Relaxed surfaces of MoSe2 (P63/mmc)

Miller indices refer to the conventional cell with roughly a = 3.3 Å, c = 13.1 Å. A slab's termination, or an adsorbate's site, needn't be the most stable one. Unless it was free, the lattice is the bulk crystal's, which may come from another functional.

A (0001) slab (2 Mo and 4 Se atoms), relaxed in r2SCAN+D4:
6
Lattice="3.3338 0 0 -1.6669 2.8872 0 0 0 24.4348" pbc="T T F"
Se 1.667 0.962 7.29
Mo 0 1.925 8.938
Se 1.667 0.962 10.585
Se 0 1.925 13.85
Mo 1.667 0.962 15.497
Se 0 1.925 17.145
